Relaxed structures from a DFT study of the etch step (*N)SiF3 + HF(g) + NH3(g) → *NH + NH3(g) + SiF4(g) (HF breaking the last Si-N back bond, with NH3 as the proton's relay; once the site has reacted with 2 HF; the site also has a dative bond) on β-Si3N4(0001) with 6.0 NH2 and 6.0 NH per nm²

They can include metastable forms and reference structures, such as a clean host or a free molecule. Learned potentials proposed many of the starting structures, and made any amorphous part.

A slab (F4H49N69Si45), relaxed in r2SCAN+rVV10 with the first 60 atoms held:
167
Lattice="13.1581 0 0 -6.5791 11.3953 0 0 0 25" pbc="T T F"
H 10.91 0.98 6
H 6.86 1.36 6
H 1.97 1.46 6
H 4.33 4.77 6
H 0.28 5.16 6
H 8.55 5.26 6
H -2.25 8.57 6
H 6.86 8.96 6
H 1.97 9.06 6
H 4.55 1.87 6.36
H -0.66 2.73 6.36
H 9.27 3 6.36
H -2.03 5.66 6.36
H 5.92 6.52 6.36
H 2.69 6.8 6.36
H 4.55 9.46 6.36
H -0.66 10.32 6.36
H -3.89 10.6 6.36
N 8.77 0 7.2
Si 10.49 0.21 7.2
Si 7.73 1.38 7.2
Si 1.52 2.21 7.2
N -0.2 2.39 7.2
N 4.61 2.43 7.2
N 8.75 2.78 7.2
N 2.19 3.8 7.2
Si 3.91 4.01 7.2
Si 1.15 5.18 7.2
Si 8.1 6.01 7.2
N -1.97 6.22 7.2
N 6.38 6.19 7.2
N 2.17 6.58 7.2
N 8.768 7.6 7.2
Si -2.67 7.81 7.2
Si 7.73 8.98 7.2
Si 1.52 9.8 7.2
N -0.2 9.99 7.2
N 4.61 10.02 7.2
N -4.41 10.38 7.2
N 4.39 0 8.65
N 10.98 1.02 8.65
N 1.97 1.37 8.65
N 6.78 1.41 8.65
Si 5.06 1.59 8.65
Si -1.15 2.42 8.65
Si 9.25 3.59 8.65
N -2.19 3.8 8.65
N 4.41 4.82 8.65
N 0.2 5.2 8.65
N 8.55 5.17 8.65
Si -1.52 5.39 8.65
Si 5.43 6.22 8.65
Si 2.67 7.38 8.65
N 4.39 7.6 8.65
N -2.17 8.62 8.65
N 1.97 8.97 8.65
N 6.78 9 8.65
Si 5.06 9.19 8.65
Si -1.15 10.02 8.65
Si -3.91 11.18 8.65
N 8.775 0.011 10.125
Si 10.495 0.203 10.108
Si 7.739 1.399 10.102
Si 1.516 2.216 10.092
N -0.214 2.406 10.099
N 4.634 2.419 10.094
N 8.768 2.799 10.102
N 2.203 3.805 10.141
Si 3.925 3.997 10.112
Si 1.163 5.182 10.091
Si 8.084 6.004 10.102
N -1.955 6.215 10.1
N 6.355 6.178 10.103
N 2.172 6.595 10.103
N 8.771 7.589 10.112
Si -2.67 7.801 10.105
Si 7.735 8.973 10.101
Si 1.511 9.818 10.097
N -0.213 9.983 10.094
N 4.619 10.011 10.099
N -4.393 10.368 10.1
N 2.019 1.353 11.46
Si 5.074 1.566 11.548
N 0.216 5.179 11.543
N 1.976 9.002 11.548
N 10.996 1.009 11.568
N 6.796 1.428 11.553
Si -1.154 2.42 11.551
Si 9.249 3.609 11.565
N 4.399 4.796 11.585
N 8.551 5.186 11.554
Si -1.504 5.399 11.565
Si 5.414 6.201 11.57
Si 2.654 7.423 11.558
N -2.181 8.601 11.558
N 6.792 8.981 11.551
Si 5.08 9.176 11.557
Si -1.154 9.985 11.559
Si -3.894 11.184 11.553
N -2.175 11.373 11.644
N -2.182 3.805 11.683
N 4.376 7.59 11.67
H 2.212 1.985 12.233
N 4.531 2.405 12.929
N 8.735 2.74 12.945
N 6.439 6.208 12.937
N -0.144 9.987 12.933
N 4.593 10.059 12.941
Si 10.472 0.218 13.028
Si 7.714 1.366 13.019
H 0.312 1.454 13.012
N -0.183 2.346 13.009
Si 1.178 5.161 12.961
Si 8.138 6.036 13.01
N -1.966 6.268 12.96
N 2.08 6.6 12.952
Si 7.722 8.978 13.024
Si 1.545 9.813 13.019
N -4.476 10.392 12.96
Si 3.927 3.998 13.056
N -4.376 7.628 13.125
Si -2.663 7.836 13.052
N 8.771 0.014 13.155
N 2.24 3.88 13.318
H 4.098 1.775 13.596
H -2.407 5.658 13.647
H 4.211 9.429 13.644
H -0.888 2.297 13.742
H 9.451 2.765 13.665
H 2.785 6.622 13.683
H 6.08 6.832 13.656
H -0.522 10.587 13.661
H -4.399 10.96 13.796
N 6.722 1.285 14.427
N 8.721 5.234 14.424
N 10.877 1.037 14.503
H -0.707 4.697 14.466
N 0.3 4.794 14.479
N 4.54 4.789 14.489
H 5.551 4.846 14.525
N -2.198 8.52 14.548
N 6.75 8.896 14.455
N 2.111 9.035 14.46
F 2.088 1.674 14.551
H 6.034 2.007 14.577
H 6.134 9.677 14.631
Si 1.368 3.167 14.703
H 8.363 4.321 14.658
H -1.207 8.599 14.727
H 1.628 8.192 14.752
H -2.668 9.362 14.848
H 11.783 0.997 14.949
H 10.157 0.983 15.209
H 0.532 5.48 15.216
H 8.831 5.821 15.239
H 2.097 9.688 15.235
H 7.182 1.017 15.285
H 4.181 4.284 15.297
H 7.292 8.675 15.281
F 0.145 2.517 15.594
H 3.999 6.295 15.643
F 2.251 3.723 15.956
H 3.867 7.895 16.027
F 1.17 6.817 16.197
H 2.232 6.85 16.306
N 3.605 6.961 16.324
H 4.015 6.776 17.231

A slab (F4H49N69Si45), relaxed in r2SCAN+rVV10 with the first 60 atoms held:
167
Lattice="13.1581 0 0 -6.5791 11.3953 0 0 0 25" pbc="T T F"
H 10.91 0.98 6
H 6.86 1.36 6
H 1.97 1.46 6
H 4.33 4.77 6
H 0.28 5.16 6
H 8.55 5.26 6
H -2.25 8.57 6
H 6.86 8.96 6
H 1.97 9.06 6
H 4.55 1.87 6.36
H -0.66 2.73 6.36
H 9.27 3 6.36
H -2.03 5.66 6.36
H 5.92 6.52 6.36
H 2.69 6.8 6.36
H 4.55 9.46 6.36
H -0.66 10.32 6.36
H -3.89 10.6 6.36
N 8.77 0 7.2
Si 10.49 0.21 7.2
Si 7.73 1.38 7.2
Si 1.52 2.21 7.2
N -0.2 2.39 7.2
N 4.61 2.43 7.2
N 8.75 2.78 7.2
N 2.19 3.8 7.2
Si 3.91 4.01 7.2
Si 1.15 5.18 7.2
Si 8.1 6.01 7.2
N -1.97 6.22 7.2
N 6.38 6.19 7.2
N 2.17 6.58 7.2
N 8.768 7.6 7.2
Si -2.67 7.81 7.2
Si 7.73 8.98 7.2
Si 1.52 9.8 7.2
N -0.2 9.99 7.2
N 4.61 10.02 7.2
N -4.41 10.38 7.2
N 4.39 0 8.65
N 10.98 1.02 8.65
N 1.97 1.37 8.65
N 6.78 1.41 8.65
Si 5.06 1.59 8.65
Si -1.15 2.42 8.65
Si 9.25 3.59 8.65
N -2.19 3.8 8.65
N 4.41 4.82 8.65
N 0.2 5.2 8.65
N 8.55 5.17 8.65
Si -1.52 5.39 8.65
Si 5.43 6.22 8.65
Si 2.67 7.38 8.65
N 4.39 7.6 8.65
N -2.17 8.62 8.65
N 1.97 8.97 8.65
N 6.78 9 8.65
Si 5.06 9.19 8.65
Si -1.15 10.02 8.65
Si -3.91 11.18 8.65
N 8.77 0.009 10.117
Si 10.488 0.199 10.1
Si 7.738 1.398 10.101
Si 1.51 2.213 10.095
N -0.216 2.402 10.092
N 4.634 2.417 10.096
N 8.76 2.801 10.099
Si 3.927 3.997 10.12
Si 1.163 5.184 10.1
Si 8.085 6.006 10.103
N -1.948 6.212 10.102
N 6.356 6.185 10.101
N 2.175 6.595 10.103
N -4.384 7.591 10.127
Si -2.662 7.797 10.106
Si 7.739 8.979 10.103
Si 1.51 9.817 10.095
N -0.213 9.982 10.093
N 4.62 10.011 10.098
N -4.392 10.371 10.093
N 2.204 3.803 10.165
N 10.979 1.008 11.549
N 2.012 1.342 11.461
Si 5.073 1.559 11.545
Si -1.168 2.41 11.541
N 1.976 9.005 11.546
N 6.795 1.425 11.554
Si 9.246 3.609 11.559
N 4.41 4.798 11.597
N 0.227 5.184 11.561
N 8.544 5.186 11.557
Si -1.498 5.386 11.567
Si 5.417 6.213 11.567
Si 2.655 7.426 11.557
N -2.16 8.589 11.561
N 6.803 9.014 11.562
Si 5.084 9.188 11.561
Si -1.146 9.984 11.56
Si -3.894 11.175 11.553
N -2.175 11.365 11.648
N -2.191 3.803 11.66
N 4.379 7.599 11.667
H 2.218 1.967 12.235
N -0.193 2.43 12.941
N 4.517 2.398 12.916
N 8.74 2.741 12.942
N 6.447 6.25 12.926
N 2.09 6.596 12.948
N -0.14 9.986 12.938
N 4.585 10.067 12.94
Si 10.478 0.234 13.018
Si 7.715 1.371 13.019
Si 1.175 5.16 12.996
Si 8.139 6.033 13.015
N -1.978 6.25 12.961
Si -2.649 7.83 13.041
Si 7.738 8.979 13.031
Si 1.554 9.822 13.016
N -4.429 10.372 12.966
H 0.409 1.625 13.064
Si 3.98 4.004 13.084
N 8.776 0.023 13.158
N -4.361 7.617 13.181
N 2.292 3.935 13.452
H 4.133 1.784 13.626
H 9.479 2.728 13.64
H -2.416 5.636 13.646
H 6.1 6.9 13.63
H 4.191 9.438 13.638
H 2.792 6.641 13.68
H -3.725 10.393 13.701
H -0.516 10.608 13.651
H -0.772 2.538 13.761
N 6.723 1.291 14.424
H 5.655 4.933 14.439
N 8.687 5.195 14.426
N 6.732 8.884 14.445
N 2.13 9.044 14.449
N 10.895 1.081 14.477
N 4.655 4.778 14.499
N -2.215 8.722 14.451
H 6.025 2.001 14.585
H 8.355 4.253 14.575
H -0.627 4.646 14.554
N 0.347 4.919 14.564
H 6.124 9.68 14.586
H -1.23 8.813 14.657
H 11.837 1.058 14.843
H 1.627 8.218 14.754
Si 1.698 3.494 15.031
H 10.246 0.901 15.23
H 0.441 5.729 15.194
H 2.13 9.701 15.221
H 7.171 1.003 15.281
F 2.817 2.296 15.266
H 4.446 4.213 15.318
H 8.658 5.737 15.278
H -2.715 8.432 15.28
H 7.276 8.716 15.283
F 0.487 2.559 15.556
H 3.862 6.248 15.698
H 3.879 7.844 16.101
F 1.05 7.06 16.239
F 2.218 4.391 16.264
H 2.119 6.976 16.329
N 3.491 6.944 16.361
H 3.824 6.695 17.285

A slab (F4H49N69Si45), relaxed in r2SCAN+rVV10 with the first 60 atoms held:
167
Lattice="13.1581 0 0 -6.5791 11.3953 0 0 0 25" pbc="T T F"
H 10.91 0.98 6
H 6.86 1.36 6
H 1.97 1.46 6
H 4.33 4.77 6
H 0.28 5.16 6
H 8.55 5.26 6
H -2.25 8.57 6
H 6.86 8.96 6
H 1.97 9.06 6
H 4.55 1.87 6.36
H -0.66 2.73 6.36
H 9.27 3 6.36
H -2.03 5.66 6.36
H 5.92 6.52 6.36
H 2.69 6.8 6.36
H 4.55 9.46 6.36
H -0.66 10.32 6.36
H -3.89 10.6 6.36
N 8.77 0 7.2
Si 10.49 0.21 7.2
Si 7.73 1.38 7.2
Si 1.52 2.21 7.2
N -0.2 2.39 7.2
N 4.61 2.43 7.2
N 8.75 2.78 7.2
N 2.19 3.8 7.2
Si 3.91 4.01 7.2
Si 1.15 5.18 7.2
Si 8.1 6.01 7.2
N -1.97 6.22 7.2
N 6.38 6.19 7.2
N 2.17 6.58 7.2
N 8.768 7.6 7.2
Si -2.67 7.81 7.2
Si 7.73 8.98 7.2
Si 1.52 9.8 7.2
N -0.2 9.99 7.2
N 4.61 10.02 7.2
N -4.41 10.38 7.2
N 4.39 0 8.65
N 10.98 1.02 8.65
N 1.97 1.37 8.65
N 6.78 1.41 8.65
Si 5.06 1.59 8.65
Si -1.15 2.42 8.65
Si 9.25 3.59 8.65
N -2.19 3.8 8.65
N 4.41 4.82 8.65
N 0.2 5.2 8.65
N 8.55 5.17 8.65
Si -1.52 5.39 8.65
Si 5.43 6.22 8.65
Si 2.67 7.38 8.65
N 4.39 7.6 8.65
N -2.17 8.62 8.65
N 1.97 8.97 8.65
N 6.78 9 8.65
Si 5.06 9.19 8.65
Si -1.15 10.02 8.65
Si -3.91 11.18 8.65
N 8.77 0.013 10.122
Si 10.49 0.204 10.105
Si 7.734 1.401 10.106
Si 1.511 2.207 10.089
N -0.213 2.407 10.085
N 4.635 2.418 10.099
N 8.762 2.8 10.099
Si 3.928 3.997 10.121
Si 1.169 5.182 10.093
Si 8.085 5.999 10.104
N -1.943 6.218 10.101
N 6.355 6.174 10.101
N 2.175 6.596 10.108
N 8.773 7.587 10.127
Si -2.665 7.801 10.104
Si 7.737 8.975 10.103
Si 1.512 9.82 10.099
N -0.212 9.985 10.093
N 4.62 10.014 10.099
N -4.385 10.36 10.09
N 2.203 3.799 10.171
N 2.05 1.329 11.434
Si -1.159 2.4 11.546
N 10.981 1.015 11.553
N 6.786 1.425 11.56
Si 5.066 1.566 11.556
Si 9.256 3.598 11.566
N 4.385 4.803 11.598
N 0.228 5.175 11.561
N 8.565 5.181 11.552
Si -1.506 5.388 11.561
Si 5.414 6.209 11.567
Si 2.67 7.444 11.553
N -2.161 8.597 11.557
N 1.968 9.005 11.551
N 6.803 9.021 11.56
Si 5.083 9.203 11.572
Si -1.135 9.987 11.565
Si -3.886 11.157 11.551
N -2.174 3.8 11.662
N 4.388 7.607 11.664
N -2.169 11.363 11.669
H 2.328 1.931 12.201
N -0.162 2.254 12.939
N 4.47 2.42 12.916
N 8.741 2.736 12.944
H 0.689 2.802 12.893
N 6.463 6.241 12.907
N 4.59 10.09 12.949
Si 10.469 0.262 13.036
H 0.182 1.297 13
Si 7.716 1.368 13.024
Si 1.169 5.241 12.984
Si 8.151 6.025 13.006
N -1.97 6.26 12.956
N 2.123 6.629 12.968
Si -2.652 7.835 13.031
Si 7.726 8.966 13.033
Si 1.56 9.812 13.042
N -0.138 9.973 12.951
N -4.446 10.378 12.981
Si 3.946 4.032 13.101
N 8.768 0.011 13.159
N -4.356 7.616 13.168
N 2.227 3.972 13.496
H 9.493 2.648 13.633
H -2.417 5.646 13.638
H 2.888 6.572 13.64
H 6.12 6.907 13.6
H -0.496 10.63 13.643
H 4.2 1.805 13.675
H 4.223 9.466 13.665
H -3.699 10.338 13.675
H -0.617 4.403 14.326
N 10.855 1.222 14.41
N 6.707 1.294 14.423
H 11.755 1.686 14.43
N 4.579 4.905 14.432
H 5.567 5.107 14.428
N 8.714 5.199 14.415
N -2.233 8.736 14.442
N 6.734 8.805 14.425
H 8.425 4.24 14.548
N 0.22 4.963 14.478
N 2.139 9.048 14.462
H 6.094 2.072 14.618
H -1.258 8.924 14.62
H 1.889 8.118 14.745
H 5.984 9.43 14.674
H -0.048 5.777 15.019
Si 1.7 3.768 15.153
H 7.152 8.388 15.242
H 2.471 9.616 15.227
H 10.677 0.743 15.286
H 7.193 1.007 15.262
H 8.655 5.726 15.275
H -2.71 8.437 15.282
H -5.7 11.125 15.277
H 4.243 4.683 15.357
F 2.87 2.695 15.571
F 0.526 2.844 15.775
F 2.119 4.912 16.201
N -6.074 11.372 16.19
H 0.544 0.99 16.263
F 4.818 10.348 16.296
H 5.742 10.799 16.295
H -5.437 10.992 16.881

A slab (F4H49N69Si45), relaxed in r2SCAN+rVV10 with the first 60 atoms held:
167
Lattice="13.1581 0 0 -6.5791 11.3953 0 0 0 25" pbc="T T F"
H 10.91 0.98 6
H 6.86 1.36 6
H 1.97 1.46 6
H 4.33 4.77 6
H 0.28 5.16 6
H 8.55 5.26 6
H -2.25 8.57 6
H 6.86 8.96 6
H 1.97 9.06 6
H 4.55 1.87 6.36
H -0.66 2.73 6.36
H 9.27 3 6.36
H -2.03 5.66 6.36
H 5.92 6.52 6.36
H 2.69 6.8 6.36
H 4.55 9.46 6.36
H -0.66 10.32 6.36
H -3.89 10.6 6.36
N 8.77 0 7.2
Si 10.49 0.21 7.2
Si 7.73 1.38 7.2
Si 1.52 2.21 7.2
N -0.2 2.39 7.2
N 4.61 2.43 7.2
N 8.75 2.78 7.2
N 2.19 3.8 7.2
Si 3.91 4.01 7.2
Si 1.15 5.18 7.2
Si 8.1 6.01 7.2
N -1.97 6.22 7.2
N 6.38 6.19 7.2
N 2.17 6.58 7.2
N 8.768 7.6 7.2
Si -2.67 7.81 7.2
Si 7.73 8.98 7.2
Si 1.52 9.8 7.2
N -0.2 9.99 7.2
N 4.61 10.02 7.2
N -4.41 10.38 7.2
N 4.39 0 8.65
N 10.98 1.02 8.65
N 1.97 1.37 8.65
N 6.78 1.41 8.65
Si 5.06 1.59 8.65
Si -1.15 2.42 8.65
Si 9.25 3.59 8.65
N -2.19 3.8 8.65
N 4.41 4.82 8.65
N 0.2 5.2 8.65
N 8.55 5.17 8.65
Si -1.52 5.39 8.65
Si 5.43 6.22 8.65
Si 2.67 7.38 8.65
N 4.39 7.6 8.65
N -2.17 8.62 8.65
N 1.97 8.97 8.65
N 6.78 9 8.65
Si 5.06 9.19 8.65
Si -1.15 10.02 8.65
Si -3.91 11.18 8.65
N 8.767 0.003 10.125
Si 10.486 0.202 10.102
Si 7.737 1.395 10.102
Si 1.505 2.212 10.091
N -0.221 2.398 10.099
N 4.628 2.423 10.095
N 8.765 2.794 10.098
Si 3.915 4.002 10.112
Si 1.158 5.186 10.12
Si 8.087 6 10.104
N -1.938 6.214 10.103
N 6.361 6.179 10.094
N 2.176 6.59 10.094
N -4.381 7.588 10.132
Si -2.659 7.796 10.104
Si 7.741 8.977 10.101
Si 1.507 9.808 10.103
N -0.217 9.989 10.097
N 4.619 10.016 10.094
N -4.385 10.366 10.09
N 2.196 3.8 10.167
N 2.002 1.333 11.449
Si 2.674 7.41 11.543
Si -3.894 11.175 11.547
N 10.974 1.001 11.561
N 6.792 1.427 11.555
Si 5.072 1.59 11.551
Si -1.166 2.402 11.554
Si 9.256 3.603 11.558
N 4.388 4.816 11.575
N 0.243 5.194 11.6
N 8.542 5.174 11.555
Si -1.484 5.382 11.568
Si 5.415 6.219 11.551
N 4.391 7.608 11.634
N -2.17 8.61 11.556
N 1.953 8.977 11.556
N 6.8 9.016 11.555
Si 5.083 9.192 11.554
Si -1.153 10.006 11.561
N -2.181 3.798 11.663
N -2.177 11.392 11.67
H 2.214 1.953 12.221
N 4.527 2.478 12.913
N 8.753 2.728 12.939
N -2.048 6.258 12.918
N 6.446 6.254 12.905
N 2.208 6.525 12.916
N -0.159 9.998 12.949
N 4.57 10.053 12.94
N -4.431 10.341 12.935
Si 10.452 0.213 13.022
Si 7.717 1.368 13.019
N -0.198 2.366 12.984
Si 8.131 6.022 13.01
Si -2.689 7.839 13.013
Si 7.718 8.973 13.029
Si 1.538 9.791 13.034
H 0.27 1.468 13.078
Si 3.964 4.083 13.085
Si 1.141 5.215 13.106
N -4.384 7.614 13.19
N 2.17 11.393 13.158
N 2.248 3.907 13.531
H 9.484 2.72 13.646
H -2.439 5.632 13.62
H 2.924 6.56 13.637
H 6.098 6.917 13.597
H 4.17 9.422 13.636
H -0.513 10.648 13.646
H 4.49 1.873 13.724
H -3.818 10.473 13.731
H -0.83 2.491 13.768
N 6.724 1.36 14.431
N 4.561 4.948 14.436
N 8.666 5.187 14.427
H -0.474 6.221 14.379
N 6.723 8.88 14.436
N 2.093 8.981 14.449
N 10.861 1.048 14.496
F 2.09 1.298 14.461
H 5.541 5.171 14.491
N 0.219 5.498 14.522
N -2.181 8.662 14.469
H -1.173 8.763 14.539
H 8.349 4.238 14.562
H 1.775 8.031 14.588
H 6.056 9.618 14.603
H 6.316 2.243 14.707
Si 1.944 2.844 14.788
H 11.792 0.941 14.875
H -0.219 4.731 15.009
H 10.193 0.838 15.229
H 7.123 0.878 15.231
H 4.147 4.757 15.334
H 8.591 5.721 15.282
H -2.516 8.149 15.278
H 7.211 8.627 15.283
H 1.905 9.525 15.286
F 0.595 2.949 15.61
H -2.209 10.443 15.618
F 3.054 2.978 15.934
H 4.478 0.634 16.06
N -1.893 11.081 16.354
H -0.441 10.89 16.519
F 0.574 10.78 16.564
H -2.44 10.896 17.186

A slab (F3H45N68Si45), relaxed in r2SCAN+rVV10 with the first 60 atoms held:
161
Lattice="13.1581 0 0 -6.5791 11.3953 0 0 0 25" pbc="T T F"
H 10.91 0.98 6
H 6.86 1.36 6
H 1.97 1.46 6
H 4.33 4.77 6
H 0.28 5.16 6
H 8.55 5.26 6
H -2.25 8.57 6
H 6.86 8.96 6
H 1.97 9.06 6
H 4.55 1.87 6.36
H -0.66 2.73 6.36
H 9.27 3 6.36
H -2.03 5.66 6.36
H 5.92 6.52 6.36
H 2.69 6.8 6.36
H 4.55 9.46 6.36
H -0.66 10.32 6.36
H -3.89 10.6 6.36
N 8.77 0 7.2
Si 10.49 0.21 7.2
Si 7.73 1.38 7.2
Si 1.52 2.21 7.2
N -0.2 2.39 7.2
N 4.61 2.43 7.2
N 8.75 2.78 7.2
N 2.19 3.8 7.2
Si 3.91 4.01 7.2
Si 1.15 5.18 7.2
Si 8.1 6.01 7.2
N -1.97 6.22 7.2
N 6.38 6.19 7.2
N 2.17 6.58 7.2
N 8.768 7.6 7.2
Si -2.67 7.81 7.2
Si 7.73 8.98 7.2
Si 1.52 9.8 7.2
N -0.2 9.99 7.2
N 4.61 10.02 7.2
N -4.41 10.38 7.2
N 4.39 0 8.65
N 10.98 1.02 8.65
N 1.97 1.37 8.65
N 6.78 1.41 8.65
Si 5.06 1.59 8.65
Si -1.15 2.42 8.65
Si 9.25 3.59 8.65
N -2.19 3.8 8.65
N 4.41 4.82 8.65
N 0.2 5.2 8.65
N 8.55 5.17 8.65
Si -1.52 5.39 8.65
Si 5.43 6.22 8.65
Si 2.67 7.38 8.65
N 4.39 7.6 8.65
N -2.17 8.62 8.65
N 1.97 8.97 8.65
N 6.78 9 8.65
Si 5.06 9.19 8.65
Si -1.15 10.02 8.65
Si -3.91 11.18 8.65
N 8.769 0.005 10.124
Si 10.488 0.198 10.102
Si 7.737 1.395 10.103
Si 1.509 2.213 10.095
N -0.217 2.399 10.094
N 4.635 2.417 10.098
N 8.76 2.798 10.098
Si 3.928 3.998 10.12
Si 1.165 5.185 10.093
Si 8.085 6.006 10.102
N -1.95 6.214 10.1
N 6.357 6.182 10.098
N 2.176 6.595 10.102
N -4.383 7.593 10.128
Si -2.662 7.799 10.106
Si 7.739 8.981 10.104
Si 1.508 9.811 10.099
N -0.214 9.986 10.094
N 4.619 10.01 10.098
N -4.39 10.373 10.095
N 2.203 3.804 10.165
N 2.016 1.347 11.462
Si -1.17 2.406 11.544
N 0.224 5.189 11.549
N 10.974 1.005 11.554
N 6.797 1.423 11.558
Si 5.075 1.57 11.553
Si 9.247 3.607 11.558
N 4.406 4.796 11.593
N 8.551 5.185 11.554
Si -1.502 5.387 11.562
Si 5.417 6.208 11.565
Si 2.661 7.419 11.559
N -2.156 8.594 11.558
N 1.962 8.991 11.555
N 6.805 9.018 11.562
Si 5.086 9.185 11.561
Si -1.146 9.993 11.561
Si -3.893 11.179 11.554
N -2.191 3.802 11.661
N 4.381 7.597 11.659
N -2.173 11.374 11.656
H 2.245 1.976 12.228
N -0.197 2.434 12.944
N 4.529 2.42 12.926
N 8.746 2.734 12.941
N 6.458 6.257 12.911
N -0.143 9.998 12.944
N 4.583 10.06 12.94
Si 10.476 0.224 13.022
Si 7.717 1.369 13.024
H 0.446 1.658 13.045
Si 1.178 5.147 12.971
Si 8.143 6.036 13.009
N -1.979 6.255 12.956
N 2.123 6.567 12.955
Si -2.651 7.835 13.036
Si 7.737 8.982 13.033
Si 1.55 9.813 13.026
N -4.43 10.376 12.965
Si 3.981 4.025 13.1
N 8.772 0.012 13.177
N -4.357 7.621 13.179
N 2.282 3.925 13.466
H 9.481 2.731 13.643
H -2.431 5.642 13.635
H 2.901 6.496 13.612
H 6.1 6.899 13.617
H 4.194 9.43 13.641
H -0.502 10.655 13.634
H 4.187 1.807 13.659
H -3.726 10.395 13.7
H -0.78 2.487 13.767
N 6.723 1.297 14.431
H -0.654 4.546 14.422
N 4.59 4.905 14.443
N 8.693 5.196 14.421
N -2.218 8.732 14.442
N 6.738 8.873 14.439
N 2.137 9.009 14.436
N 10.906 1.071 14.481
N 0.28 4.926 14.506
H 5.58 5.085 14.495
H 6.063 2.039 14.611
H 8.342 4.26 14.566
H 1.847 8.062 14.622
H -1.241 8.909 14.618
H 6.098 9.636 14.605
H 11.847 1.003 14.844
Si 1.728 3.566 15.071
H 0.214 5.756 15.086
H 10.255 0.889 15.233
H 7.188 1.007 15.279
H 4.196 4.699 15.35
H 8.635 5.74 15.271
H -2.705 8.464 15.285
H 7.245 8.646 15.283
H 2.153 9.567 15.277
F 2.897 2.468 15.423
F 0.534 2.611 15.581
F 2.138 4.608 16.234

A slab (H46N68Si44), relaxed in r2SCAN+rVV10 with the first 60 atoms held:
158
Lattice="13.1581 0 0 -6.5791 11.3953 0 0 0 25" pbc="T T F"
H 10.91 0.98 6
H 6.86 1.36 6
H 1.97 1.46 6
H 4.33 4.77 6
H 0.28 5.16 6
H 8.55 5.26 6
H -2.25 8.57 6
H 6.86 8.96 6
H 1.97 9.06 6
H 4.55 1.87 6.36
H -0.66 2.73 6.36
H 9.27 3 6.36
H -2.03 5.66 6.36
H 5.92 6.52 6.36
H 2.69 6.8 6.36
H 4.55 9.46 6.36
H -0.66 10.32 6.36
H -3.89 10.6 6.36
N 8.77 0 7.2
Si 10.49 0.21 7.2
Si 7.73 1.38 7.2
Si 1.52 2.21 7.2
N -0.2 2.39 7.2
N 4.61 2.43 7.2
N 8.75 2.78 7.2
N 2.19 3.8 7.2
Si 3.91 4.01 7.2
Si 1.15 5.18 7.2
Si 8.1 6.01 7.2
N -1.97 6.22 7.2
N 6.38 6.19 7.2
N 2.17 6.58 7.2
N 8.768 7.6 7.2
Si -2.67 7.81 7.2
Si 7.73 8.98 7.2
Si 1.52 9.8 7.2
N -0.2 9.99 7.2
N 4.61 10.02 7.2
N -4.41 10.38 7.2
N 4.39 0 8.65
N 10.98 1.02 8.65
N 1.97 1.37 8.65
N 6.78 1.41 8.65
Si 5.06 1.59 8.65
Si -1.15 2.42 8.65
Si 9.25 3.59 8.65
N -2.19 3.8 8.65
N 4.41 4.82 8.65
N 0.2 5.2 8.65
N 8.55 5.17 8.65
Si -1.52 5.39 8.65
Si 5.43 6.22 8.65
Si 2.67 7.38 8.65
N 4.39 7.6 8.65
N -2.17 8.62 8.65
N 1.97 8.97 8.65
N 6.78 9 8.65
Si 5.06 9.19 8.65
Si -1.15 10.02 8.65
Si -3.91 11.18 8.65
N 8.769 0.008 10.131
Si 10.491 0.203 10.103
Si 7.738 1.399 10.102
Si 1.501 2.214 10.09
N -0.223 2.393 10.102
N 4.629 2.418 10.096
N 8.763 2.799 10.101
Si 3.919 4.001 10.112
Si 1.158 5.188 10.115
Si 8.088 6.001 10.104
N -1.955 6.213 10.098
N 6.363 6.19 10.095
N 2.182 6.591 10.1
N 8.774 7.589 10.132
Si -2.664 7.796 10.102
Si 7.737 8.975 10.102
Si 1.511 9.811 10.1
N -0.213 9.985 10.095
N 4.618 10.014 10.096
N -4.386 10.36 10.088
N 2.197 3.801 10.156
N 2.025 1.326 11.439
Si 5.071 1.575 11.548
Si -3.887 11.162 11.542
N 10.983 1.003 11.559
N 6.792 1.429 11.559
Si -1.16 2.405 11.574
Si 9.257 3.606 11.563
N 4.421 4.802 11.572
N 0.223 5.225 11.579
N 8.542 5.179 11.56
Si -1.498 5.39 11.563
Si 5.422 6.214 11.557
Si 2.674 7.412 11.554
N 4.393 7.604 11.647
N -2.169 8.601 11.556
N 1.963 8.984 11.552
N 6.802 9.03 11.562
Si 5.081 9.193 11.558
Si -1.147 9.992 11.559
N -2.179 3.802 11.666
N -2.171 11.376 11.663
H 2.397 1.953 12.14
N 4.487 2.435 12.913
N 8.754 2.73 12.944
N 6.44 6.245 12.925
N -2.031 6.258 12.936
N -0.149 9.991 12.945
N 4.569 10.062 12.941
Si 10.466 0.232 13.024
Si 7.723 1.368 13.016
N -0.211 2.352 12.982
Si 8.129 6.031 13.014
N 2.173 6.567 12.951
Si -2.68 7.837 13.023
Si 7.724 8.991 13.033
Si 1.545 9.802 13.021
N -4.424 10.375 12.968
Si 3.935 4.052 13.06
Si 1.13 5.217 13.062
N 8.76 0.001 13.176
H 0.398 1.57 13.171
N -4.383 7.625 13.185
H 1.821 3.041 13.43
N 2.247 3.951 13.358
H 9.509 2.672 13.628
H -2.458 5.625 13.612
H 2.93 6.532 13.631
H 6.093 6.914 13.612
H 4.176 9.427 13.635
H -0.507 10.651 13.633
H 4.27 1.809 13.679
H -0.345 3.023 13.726
H -3.689 10.346 13.673
N 6.71 1.324 14.425
N 4.497 4.902 14.446
N 0.098 5.132 14.442
N 8.684 5.198 14.424
N -2.23 8.727 14.437
N 6.719 8.896 14.438
N 2.113 8.993 14.441
N 10.832 1.104 14.474
H 8.392 4.239 14.546
H 6.144 2.143 14.599
H 5.475 5.117 14.561
H -0.627 5.824 14.553
H 1.788 8.051 14.603
H -1.245 8.889 14.587
H 6.074 9.659 14.588
H 11.782 1.369 14.677
H 10.368 0.736 15.293
H 7.212 1.064 15.265
H 4.033 4.678 15.313
H 0.588 4.954 15.307
H 8.611 5.724 15.284
H -2.682 8.406 15.282
H 7.23 8.685 15.284
H 2.061 9.552 15.282
